Relaxed structures: Fm-3m NaBr(100) on Pnma AlO2H(100)

3 cells of NaBr(100) on 4 of AlO2H(100), with [001] along [010]; the film is strained by −1.3% and −3.8% in the plane and +1.2% along its normal. The learned potential PET-MAD placed the film on the substrate, for up to three pairs of terminations. DFT then relaxed up to 6 Å on each side of the interface, with the rest of the substrate held and the rest of the film rigid, and the same atoms of each slab alone.

The interface (32 Al, 21 Br, 32 H, 21 Na and 64 O atoms), relaxed in r2SCAN+rVV10:
170
Lattice="-5.6681 0 0 -2.834 -8.719 0 0 0 51.84" pbc="T T F"
H -7.792 -7.19 6.539
H -4.958 -7.19 6.539
H -4.958 -2.831 6.539
H -2.124 -2.831 6.539
O -7.793 -8.157 6.572
O -4.958 -8.157 6.572
O -4.958 -3.798 6.572
O -2.124 -3.798 6.572
Al -6.376 -4.547 7.578
Al -3.542 -4.547 7.578
Al -3.542 -0.187 7.578
Al -0.708 -0.187 7.578
O -4.959 -5.68 7.987
O -2.125 -5.68 7.987
O -4.959 -1.32 7.987
O -2.125 -1.32 7.987
O -6.376 -7.822 9.019
O -3.542 -7.822 9.019
O -6.376 -3.462 9.019
O -3.542 -3.462 9.019
Al -7.793 -6.742 9.489
Al -4.959 -6.742 9.489
Al -4.959 -2.383 9.489
Al -2.125 -2.383 9.489
H -6.378 -4.732 10.023
H -3.544 -4.732 10.023
H -3.544 -0.372 10.023
H -0.71 -0.372 10.023
O -6.376 -5.677 10.343
O -3.542 -5.677 10.343
O -3.542 -1.318 10.343
O -0.708 -1.318 10.343
O -7.794 -7.406 11.362
O -4.96 -7.406 11.362
O -4.96 -3.047 11.362
O -2.125 -3.047 11.362
H -7.794 -8.351 11.703
H -4.96 -8.351 11.703
H -4.96 -3.992 11.703
H -2.126 -3.992 11.703
Al -6.377 -6.335 12.198
Al -3.542 -6.335 12.198
Al -3.542 -1.976 12.198
Al -0.709 -1.976 12.198
O -4.96 -5.262 12.712
O -2.125 -5.262 12.712
O -4.96 -0.902 12.712
O -2.125 -0.902 12.712
O -6.377 -7.441 13.69
O -3.542 -7.441 13.69
O -6.377 -3.082 13.69
O -3.542 -3.082 13.69
Al -7.794 -8.515 14.203
Al -4.96 -8.515 14.203
Al -4.96 -4.155 14.203
Al -2.126 -4.155 14.203
H -6.377 -6.172 14.698
H -3.542 -6.172 14.698
H -3.542 -1.812 14.698
H -0.709 -1.812 14.698
O -6.377 -5.227 15.04
O -3.542 -5.227 15.04
O -3.542 -0.867 15.04
O -0.709 -0.867 15.04
O -7.794 -7.852 16.051
O -4.96 -7.852 16.051
O -4.96 -3.492 16.051
O -2.126 -3.492 16.051
H -7.794 -6.907 16.392
H -4.96 -6.907 16.392
H -4.96 -2.547 16.392
H -2.126 -2.547 16.392
Al -6.377 -4.564 16.887
Al -3.542 -4.564 16.887
Al -3.542 -0.204 16.887
Al -0.709 -0.204 16.887
O -4.96 -5.637 17.401
O -2.125 -5.637 17.401
O -4.96 -1.278 17.401
O -2.126 -1.278 17.401
O -6.377 -7.817 18.378
O -3.542 -7.817 18.378
O -6.377 -3.457 18.378
O -3.542 -3.457 18.378
Al -7.794 -6.743 18.892
Al -4.96 -6.743 18.892
Al -4.96 -2.384 18.892
Al -2.126 -2.384 18.892
H -6.377 -4.727 19.387
H -3.542 -4.727 19.387
H -3.542 -0.367 19.387
H -0.709 -0.367 19.387
O -6.377 -5.672 19.728
O -3.542 -5.672 19.728
O -3.542 -1.313 19.728
O -0.709 -1.313 19.728
O -7.803 -7.402 20.745
O -4.95 -7.404 20.745
O -4.954 -3.047 20.737
O -2.134 -3.046 20.737
H -4.965 -3.992 21.049
H -2.123 -3.99 21.05
H -7.782 -8.348 21.061
H -4.969 -8.349 21.06
Al -6.376 -6.346 21.612
Al -3.543 -6.343 21.603
Al -3.544 -1.987 21.611
Al -0.709 -1.973 21.57
O -4.959 -5.272 22.101
O -2.125 -5.273 22.102
O -4.956 -0.911 22.08
O -2.132 -0.911 22.081
O -6.377 -7.46 23.038
O -6.377 -3.059 23.029
O -3.543 -7.401 23.139
O -3.543 -3.064 23.112
Al -7.793 -8.54 23.528
Al -4.962 -8.541 23.528
Al -4.952 -4.163 23.528
Al -2.134 -4.163 23.527
H -0.709 -1.665 24.158
H -3.543 -5.977 24.279
O -0.709 -0.719 24.421
O -3.543 -5.028 24.535
O -6.377 -4.727 24.59
O -3.544 -0.39 24.663
H -3.544 -1.252 25.105
H -6.378 -5.33 25.346
Na -3.546 -5.376 27.102
Br -3.547 -2.531 27.135
Na -6.38 -8.332 27.329
Br -3.546 -8.225 27.407
Na -6.38 -2.426 27.401
Br -6.38 -5.448 27.581
Na -3.548 -8.248 30.328
Br -6.382 -2.467 30.323
Na -3.548 -2.495 30.327
Br -6.382 -8.335 30.353
Na -6.382 -5.409 30.434
Br -3.548 -5.356 30.356
Na -6.382 -8.29 33.334
Br -3.549 -8.29 33.334
Br -6.383 -5.384 33.334
Na -3.549 -5.384 33.334
Na -6.383 -2.478 33.334
Br -3.549 -2.478 33.334
Br -6.382 -8.29 36.313
Na -3.549 -8.29 36.313
Na -6.383 -5.384 36.313
Br -3.549 -5.384 36.313
Br -6.383 -2.478 36.313
Na -3.549 -2.478 36.313
Na -6.382 -8.29 39.293
Br -3.549 -8.29 39.293
Br -6.383 -5.384 39.293
Na -3.549 -5.384 39.293
Na -6.383 -2.478 39.293
Br -3.549 -2.478 39.293
Br -6.375 -8.291 42.252
Na -3.538 -8.287 42.291
Na -6.373 -5.38 42.291
Br -3.541 -5.385 42.252
Br -6.375 -2.478 42.252
Na -3.539 -2.474 42.291
Na -6.377 -8.29 45.174
Na -3.542 -5.384 45.174
Na -6.376 -2.478 45.174
Br -3.542 -8.293 45.322
Br -6.376 -5.386 45.322
Br -3.542 -2.48 45.322

The strained slab of Fm-3m NaBr(100) alone (21 Br and 21 Na atoms), relaxed in r2SCAN+rVV10:
42
Lattice="-5.6681 0 0 -2.834 -8.719 0 0 0 32" pbc="T T F"
Br -3.544 -8.29 6.995
Br -6.378 -5.384 6.997
Br -3.544 -2.479 7.009
Na -3.544 -5.376 7.15
Na -6.379 -8.293 7.155
Na -6.378 -2.474 7.161
Na -3.547 -8.282 10.01
Na -6.381 -5.386 10.008
Na -3.548 -2.482 10.022
Br -6.381 -8.292 10.064
Br -3.547 -5.384 10.061
Br -6.381 -2.476 10.065
Na -6.385 -8.29 13.018
Br -3.551 -8.29 13.018
Br -6.385 -5.383 13.018
Na -3.551 -5.383 13.018
Na -6.385 -2.477 13.018
Br -3.551 -2.477 13.018
Br -6.385 -8.29 15.997
Na -3.551 -8.29 15.997
Na -6.385 -5.383 15.997
Br -3.551 -5.383 15.997
Br -6.385 -2.477 15.997
Na -3.551 -2.477 15.997
Na -6.385 -8.29 18.977
Br -3.551 -8.29 18.977
Br -6.385 -5.383 18.977
Na -3.551 -5.383 18.977
Na -6.385 -2.477 18.977
Br -3.551 -2.477 18.977
Br -6.378 -8.29 21.936
Br -3.544 -5.384 21.936
Br -6.378 -2.478 21.936
Na -3.541 -8.286 21.975
Na -6.375 -5.379 21.975
Na -3.541 -2.473 21.975
Na -6.379 -8.29 24.858
Na -3.545 -5.383 24.858
Na -6.379 -2.477 24.858
Br -3.545 -8.292 25.005
Br -6.379 -5.385 25.005
Br -3.545 -2.479 25.005
